Trigonal ThOI2 from first principles

The starting structure is a guess, made by putting other elements into another crystal's structure, and relaxing or resizing it with learned potentials.

How was it computed?
The geometry is from rev-vdW-DF2 (VASP, 520 eV cutoff) under symmetry constraints. Single-point runs followed with MS0 (VASP) and the hybrid revM11 (VASP). Values from the machine-learned potential SevenNet-l3i5+D3(BJ) follow a separate relaxation.

Computing times, on virtual CPUs of a shared AMD EPYC server
Method | k-points | One run
rev-vdW-DF2 (VASP) | 10×10×10 | 3.6 min on 1 CPU
MS0 (VASP) | 10×10×10 | 8.7 min on 1 CPU
revM11 (VASP) | 5×5×5 | 20 min on 16 CPUs
SevenNet-l3i5+D3(BJ) | n/a | under 1 s on 1 CPU
One run is the wall time to compute the 4-atom cell from scratch, at fixed geometry with those k-points, plus any analysis of its bands, orbitals and charges, which differs between methods.

Spin-orbit coupling is left out of the properties listed below, though the crystal holds I and Th. The formation energy's elemental references include the I2 molecule. MS0 is the first meta-GGA “made simple”. MS0 typically makes a semiconductor's gap 0.6 eV too narrow. revM11 is a long-range-corrected hybrid meta-GGA of the Minnesota family, which was fitted to molecules and leaves out a solid's screening. revM11 typically makes a semiconductor's gap 4.3 eV too wide.

Where are the atoms?
The crystal is trigonal (R3m). Its primitive cell in extended XYZ format, in Å:
4
Lattice="2.0168 3.4933 0 -2.0168 3.4933 0 0 -2.3288 8.1458" pbc="T T T"
O 0 2.329 8.144
I 0 2.329 2.367
I 0 0 5.775
Th 0 4.658 8.143

What does the calculation predict?
Property | Method and value
Band gap (eV) | rev-vdW-DF2 gives 1.45, MS0 gives 1.88, revM11 gives 7.45
Formation energy (eV/atom) | rev-vdW-DF2 gives −2.584, SevenNet-l3i5+D3(BJ) gives −2.504
Volume per atom (Å³) | rev-vdW-DF2 gives 28.70, SevenNet-l3i5+D3(BJ) gives 28.28
Bulk modulus (GPa) | rev-vdW-DF2 gives 40, SevenNet-l3i5+D3(BJ) gives 45
Harmonic-mean electron mass (m_e) | MS0 gives 0.710
Harmonic-mean hole mass (m_e) | MS0 gives 0.53
Shear modulus (GPa) | rev-vdW-DF2 gives 19, SevenNet-l3i5+D3(BJ) gives 17

In rev-vdW-DF2 the gap is direct; the valence edge is mainly I p; the conduction edge is mainly Th f and Th d.

What is known of its stability?
At 0 K, rev-vdW-DF2 finds no imaginary vibration at the zone centre.